Relaxed surfaces of GaNi2Zn4Cu3 (P4/mmm)

Miller indices refer to the conventional cell with roughly a = 2.9 Å, c = 14.6 Å. A slab's termination, or an adsorbate's site, needn't be the most stable one. Unless it was free, the lattice is the bulk crystal's, which may come from another functional.

A (110) slab (15 Cu, 5 Ga, 10 Ni and 20 Zn atoms), relaxed in r2SCAN:
50
Lattice="4.0841 0 0 0 14.5812 0 0 0 22.3082" pbc="T T F"
Ga 0 0 6.864
Zn 0 2.799 7.003
Zn 0 5.793 7.011
Zn 0 8.789 7.011
Zn 0 11.782 7.003
Cu 2.042 4.277 7.14
Cu 2.042 7.291 7.149
Cu 2.042 10.304 7.14
Ni 2.042 1.33 7.197
Ni 2.042 13.251 7.197
Ga 2.042 0 9.148
Ni 0 1.366 9.121
Zn 2.042 2.822 9.124
Cu 0 4.289 9.105
Zn 2.042 5.793 9.125
Cu 0 7.291 9.104
Zn 2.042 8.788 9.125
Cu 0 10.293 9.105
Zn 2.042 11.759 9.124
Ni 0 13.215 9.121
Ga 0 0 11.154
Ni 2.042 1.394 11.154
Zn 0 2.827 11.154
Cu 2.042 4.303 11.154
Zn 0 5.802 11.154
Cu 2.042 7.291 11.154
Zn 0 8.779 11.154
Cu 2.042 10.278 11.154
Zn 0 11.754 11.154
Ni 2.042 13.187 11.154
Ga 2.042 0 13.16
Ni 0 1.366 13.187
Zn 2.042 2.822 13.184
Cu 0 4.289 13.203
Zn 2.042 5.793 13.183
Cu 0 7.291 13.204
Zn 2.042 8.788 13.183
Cu 0 10.293 13.203
Zn 2.042 11.759 13.184
Ni 0 13.215 13.187
Ni 2.042 1.33 15.112
Ni 2.042 13.251 15.112
Cu 2.042 4.277 15.168
Cu 2.042 7.291 15.159
Cu 2.042 10.304 15.168
Zn 0 2.799 15.305
Zn 0 5.793 15.297
Zn 0 8.789 15.297
Zn 0 11.782 15.305
Ga 0 0 15.444

A (105) slab (15 Cu, 5 Ga, 10 Ni and 20 Zn atoms), relaxed in r2SCAN:
50
Lattice="2.8879 0 0 0 20.5209 0 0 0 22.4631" pbc="T T F"
Zn 0 10.185 6.932
Zn 0 1.79 6.987
Zn 0 5.994 6.985
Cu 1.444 8.089 7.055
Zn 0 14.398 7.113
Ga 0 18.393 7.076
Cu 1.444 3.902 7.157
Cu 1.444 12.275 7.193
Ni 1.444 16.427 7.346
Ni 1.444 20.32 7.339
Cu 1.444 1.966 9.124
Cu 1.444 6.119 9.143
Zn 0 8.19 9.081
Cu 1.444 10.267 9.078
Zn 0 4.049 9.178
Zn 0 12.345 9.204
Ni 1.444 14.386 9.237
Ga 0 16.41 9.247
Ni 1.444 18.38 9.276
Zn 0 20.417 9.285
Cu 1.444 8.327 11.133
Zn 0 2.083 11.229
Cu 1.444 4.164 11.232
Zn 0 6.246 11.234
Zn 0 10.392 11.157
Ni 1.444 12.447 11.234
Ga 0 14.425 11.232
Ni 1.444 16.403 11.229
Cu 1.444 0.002 11.33
Zn 0 18.457 11.306
Zn 0 8.433 13.178
Ni 1.444 10.47 13.187
Ga 0 12.44 13.216
Ni 1.444 14.463 13.227
Cu 1.444 2.21 13.32
Zn 0 4.279 13.285
Cu 1.444 6.363 13.339
Zn 0 16.504 13.259
Zn 0 0.139 13.383
Cu 1.444 18.582 13.385
Ni 1.444 8.53 15.124
Ni 1.444 12.423 15.117
Cu 1.444 4.427 15.306
Cu 1.444 16.575 15.27
Cu 1.444 0.24 15.408
Ga 0 10.457 15.387
Zn 0 14.452 15.35
Zn 0 2.335 15.478
Zn 0 6.539 15.476
Zn 0 18.664 15.531

A (111) slab (18 Cu, 6 Ga, 12 Ni and 24 Zn atoms), relaxed in r2SCAN with the first 22 atoms held:
60
Lattice="4.0841 0 0 2.042 14.7235 0 0 0 26.068" pbc="T T F"
Zn 2.042 4.901 10.909
Cu 4.084 6.37 11.115
Zn 2.042 7.84 11.32
Cu 4.084 9.321 11.528
Zn 2.042 10.784 11.733
Ni 4.084 12.226 11.935
Ga 2.042 13.591 12.126
Ni 2.042 0.232 12.317
Zn 4.084 1.674 12.519
Cu 2.042 3.137 12.724
Zn 4.084 4.618 12.931
Cu 2.042 6.087 13.137
Zn 4.084 7.557 13.343
Cu 2.042 9.037 13.55
Zn 4.084 10.5 13.755
Ni 2.042 11.943 13.957
Ga 4.084 13.307 14.148
Ni 2.042 14.672 14.339
Zn 2.042 1.391 14.541
Cu 4.084 2.854 14.746
Zn 2.042 4.335 14.953
Cu 4.084 5.804 15.159
Cu 4.084 7.148 7.313
Zn 2.042 8.543 7.26
Cu 4.084 9.947 7.591
Zn 2.042 11.425 7.619
Ga 2.042 14.19 7.88
Ni 4.084 12.831 8.025
Ni 2.042 0.742 8.403
Zn 4.084 2.189 8.387
Cu 2.042 3.591 8.733
Zn 4.084 5.071 8.728
Cu 2.042 6.515 8.885
Zn 4.084 8.153 9.415
Cu 2.042 9.673 9.528
Zn 4.084 11.098 9.743
Ni 2.042 12.524 9.921
Ga 4.084 13.872 10.143
Ni 4.084 0.502 10.297
Zn 2.042 1.937 10.537
Cu 4.084 3.426 10.667
Zn 2.042 7.291 15.332
Cu 4.084 8.762 15.588
Zn 2.042 10.232 15.75
Ni 4.084 11.663 15.978
Ga 2.042 13.019 16.133
Ni 4.084 14.373 16.357
Zn 4.084 1.071 16.509
Cu 2.042 2.53 16.676
Zn 4.084 4.168 17.16
Cu 2.042 5.648 17.175
Zn 4.084 7.038 17.497
Cu 2.042 8.524 17.525
Zn 4.084 9.949 17.875
Ni 2.042 11.42 17.875
Ni 2.042 14.056 18.247
Ga 4.084 12.688 18.39
Zn 2.042 0.709 18.66
Cu 4.084 2.115 18.669
Zn 2.042 3.606 18.818

A (001) slab (3 Cu, 1 Ga, 2 Ni and 4 Zn atoms), relaxed in r2SCAN with the first 4 atoms held:
10
Lattice="2.8879 0 0 0 2.8879 0 0 0 27.2439" pbc="T T F"
Ni 1.444 1.444 11.282
Zn 0 0 12.739
Cu 1.444 1.444 14.216
Zn 0 0 15.711
Zn 0 0 7.151
Ni 1.444 1.444 8.501
Ga 0 0 9.933
Cu 1.444 1.444 17.184
Zn 0 0 18.727
Cu 1.444 1.444 20.103

A (111) slab (36 Cu, 12 Ga, 24 Ni and 48 Zn atoms), relaxed in r2SCAN:
120
Lattice="8.1682 0 0 2.042 14.7235 0 0 0 26.2738" pbc="T T F"
Zn 5.74 8.537 7.346
Cu 7.809 7.194 7.409
Zn 1.719 8.531 7.432
Cu 7.816 9.924 7.554
Zn 1.684 11.409 7.63
Zn 5.799 11.407 7.619
Cu 3.74 10.047 7.712
Ga 9.862 14.138 7.862
Ga 5.806 14.157 7.888
Ni 7.825 12.787 8.034
Ni 3.748 12.789 8.064
Zn 3.697 2.102 8.32
Ni 1.692 0.655 8.375
Ni 5.805 0.742 8.435
Zn 7.879 2.21 8.418
Zn 7.75 4.937 8.529
Cu 5.729 3.461 8.678
Cu 1.769 3.693 8.764
Zn 3.827 5.204 8.84
Cu 1.585 6.383 8.897
Zn 3.734 7.89 9.017
Cu 5.935 6.609 9.058
Zn 7.946 8.245 9.52
Cu 5.763 9.601 9.549
Cu 1.874 9.695 9.634
Zn 7.897 11.028 9.742
Zn 3.852 11.134 9.867
Ni 1.773 12.478 9.95
Ni 5.873 12.5 9.922
Ga 7.917 13.823 10.137
Ni 7.893 0.441 10.233
Ga 3.857 13.864 10.176
Ni 3.858 0.525 10.338
Zn 1.758 1.893 10.454
Cu 3.813 3.304 10.55
Zn 5.961 1.964 10.603
Cu 8.017 3.538 10.729
Zn 5.841 4.797 10.811
Cu 7.915 6.175 10.929
Zn 1.95 4.965 10.978
Cu 4.006 6.491 11.15
Zn 1.808 7.687 11.174
Zn 6.07 7.864 11.373
Cu 3.885 9.147 11.401
Cu 8.115 9.419 11.685
Zn 5.953 10.738 11.738
Zn 1.993 10.814 11.83
Ni 8.038 12.156 11.95
Ni 3.984 12.263 12.024
Ga 1.939 13.605 12.13
Ga 6.022 13.563 12.103
Ni 5.992 0.169 12.291
Ni 1.974 0.278 12.347
Zn 8.027 1.638 12.399
Zn 4.067 1.756 12.555
Cu 1.914 3.064 12.643
Cu 6.152 3.285 12.835
Zn 3.968 4.542 12.819
Zn 8.228 4.738 13.027
Cu 6.031 5.966 13.044
Cu 2.137 6.209 13.229
Zn 8.108 7.437 13.247
Cu 2.016 8.889 13.439
Zn 4.201 7.633 13.455
Cu 6.254 9.11 13.631
Zn 4.101 10.418 13.719
Zn 8.309 10.537 13.875
Ni 6.194 11.896 13.926
Ni 2.176 12.006 13.983
Ga 8.271 13.293 14.144
Ga 4.188 13.335 14.171
Ni 6.227 14.635 14.25
Ni 0.13 0.019 14.324
Zn 6.176 1.361 14.444
Zn 2.216 1.437 14.536
Cu 8.221 2.755 14.589
Cu 4.283 3.027 14.873
Zn 2.098 4.311 14.901
Zn 6.36 4.487 15.1
Cu 4.162 5.683 15.124
Cu 8.422 5.999 15.345
Zn 6.218 7.209 15.296
Zn 2.327 7.377 15.463
Cu 8.319 8.637 15.545
Cu 4.355 8.871 15.724
Zn 2.208 10.21 15.671
Zn 6.41 10.282 15.82
Ni 4.31 11.65 15.936
Ni 8.444 11.734 16.041
Ga 6.353 13.034 16.098
Ga 2.293 13.075 16.137
Ni 8.437 14.42 16.324
Zn 4.316 1.041 16.407
Ni 4.337 14.398 16.352
Zn 0.271 1.147 16.532
Cu 6.294 2.48 16.639
Cu 2.405 2.573 16.725
Zn 8.391 3.93 16.754
Cu 2.233 5.566 17.216
Zn 4.434 4.285 17.257
Cu 6.583 5.792 17.377
Zn 4.341 6.971 17.434
Cu 6.399 8.481 17.51
Cu 2.439 8.713 17.596
Zn 8.586 7.238 17.745
Ni 2.364 11.433 17.839
Zn 8.457 9.965 17.856
Ni 6.476 11.52 17.899
Zn 4.471 10.072 17.954
Ni 2.385 14.111 18.24
Ni 6.462 14.109 18.21
Ga 4.404 12.741 18.386
Ga 8.517 12.76 18.411
Zn 6.484 0.765 18.643
Cu 4.428 2.128 18.562
Zn 2.37 0.767 18.654
Cu 0.352 2.25 18.719
Zn 6.45 3.643 18.842
Zn 2.429 3.637 18.927
Cu 8.528 4.98 18.865
